Relaxed structures: I4/mmm Ba2ZrS4(001) on P-421m BaS3(001)

2 cells of Ba2ZrS4(001) on 1 of BaS3(001), with [110] along [100]; the film is strained by −2.1% and −2.1% in the plane and +1.3% along its normal. The learned potential PET-MAD placed the film on the substrate, for up to three pairs of terminations. DFT then relaxed up to 6 Å on each side of the interface, with the rest of the substrate held and the rest of the film rigid, and the same atoms of each slab alone.

The interface (22 Ba, 54 S and 6 Zr atoms), relaxed in r2SCAN+rVV10:
82
Lattice="6.8689 0 0 0 6.8689 0 0 0 57.6" pbc="T T F"
S 5.651 2.229 6.514
S 1.2 4.654 6.527
S 6.857 3.437 7.691
Ba 6.864 0.014 8.382
Ba 3.431 3.442 8.38
S 3.437 0.001 9.251
S 4.675 5.627 10.349
S 2.197 1.24 10.353
S 5.623 2.189 10.616
S 1.236 4.675 10.612
S 6.867 3.432 11.73
Ba 0 0 12.591
Ba 3.434 3.434 12.591
S 3.434 0 13.454
S 2.204 1.231 14.577
S 4.665 5.638 14.577
S 5.638 2.204 14.768
S 1.231 4.665 14.768
S 0 3.434 15.891
Ba 0 0 16.754
Ba 3.434 3.434 16.754
S 3.434 0 17.618
S 2.204 1.231 18.741
S 4.665 5.638 18.741
S 5.638 2.204 18.932
S 1.231 4.665 18.932
S 0 3.434 20.055
Ba 0 0 20.918
Ba 3.434 3.434 20.918
S 3.446 6.858 21.762
S 2.211 1.224 22.891
S 4.688 5.616 22.872
S 5.632 2.188 23.169
S 1.248 4.671 23.172
S 0.007 3.426 24.274
Ba 0.012 0.011 25.154
Ba 3.428 3.424 25.155
S 3.52 6.789 25.805
S 2.273 1.161 26.921
S 4.753 5.552 26.928
S 5.518 1.513 29.754
S 1.976 4.838 29.758
Ba 2.037 1.455 30.12
Ba 5.45 4.912 30.09
Zr 5.482 1.458 32.356
S 0.542 2.95 32.432
S 3.973 3.383 32.38
Zr 2.034 4.878 32.356
S 0.11 6.389 32.379
S 3.558 6.803 32.359
Ba 2.049 1.445 34.702
Ba 5.484 4.879 34.702
S 5.48 1.444 35.022
S 2.046 4.878 35.022
S 2.046 1.442 37.792
S 5.481 4.876 37.792
Ba 5.482 1.445 38.112
Ba 2.048 4.879 38.112
Zr 2.047 1.447 40.399
S 0.328 3.162 40.397
S 3.767 3.16 40.396
Zr 5.481 4.881 40.399
S 0.333 6.595 40.396
S 3.762 6.596 40.397
Ba 5.484 1.445 42.684
Ba 2.049 4.879 42.684
S 2.046 1.444 43.004
S 5.48 4.878 43.004
S 5.481 1.442 45.774
S 2.046 4.876 45.774
Ba 2.048 1.445 46.094
Ba 5.482 4.879 46.094
Zr 5.484 1.444 48.41
S 0.331 3.159 48.373
S 3.761 3.156 48.371
Zr 2.05 4.879 48.41
S 0.327 6.591 48.371
S 3.766 6.593 48.373
Ba 2.053 1.442 50.562
Ba 5.488 4.876 50.562
S 5.481 1.438 50.973
S 2.046 4.873 50.973

The strained slab of I4/mmm Ba2ZrS4(001) alone (12 Ba, 24 S and 6 Zr atoms), relaxed in r2SCAN+rVV10:
42
Lattice="6.8689 0 0 0 6.8689 0 0 0 34.56" pbc="T T F"
S 5.517 1.417 6.663
S 2.088 4.847 6.663
Ba 2.084 1.415 6.92
Ba 5.514 4.848 6.921
Zr 5.519 1.415 9.261
S 0.665 2.834 9.261
S 4.099 3.429 9.264
Zr 2.084 4.849 9.261
S 0.07 6.269 9.258
S 3.505 6.863 9.261
Ba 2.087 1.416 11.613
Ba 5.521 4.85 11.613
S 5.518 1.414 11.933
S 2.084 4.849 11.933
S 2.084 1.413 14.704
S 5.519 4.847 14.704
Ba 5.52 1.416 15.023
Ba 2.086 4.85 15.023
Zr 2.085 1.418 17.311
S 0.365 3.133 17.308
S 3.805 3.131 17.308
Zr 5.519 4.852 17.311
S 0.371 6.566 17.308
S 3.8 6.567 17.308
Ba 5.521 1.416 19.595
Ba 2.087 4.85 19.595
S 2.084 1.414 19.915
S 5.518 4.849 19.915
S 5.519 1.413 22.686
S 2.084 4.847 22.686
Ba 2.086 1.416 23.005
Ba 5.52 4.85 23.005
Zr 5.522 1.415 25.321
S 0.369 3.13 25.284
S 3.799 3.127 25.282
Zr 2.088 4.85 25.321
S 0.365 6.561 25.282
S 3.803 6.564 25.284
Ba 2.091 1.413 27.473
Ba 5.525 4.847 27.473
S 5.519 1.409 27.884
S 2.084 4.844 27.884
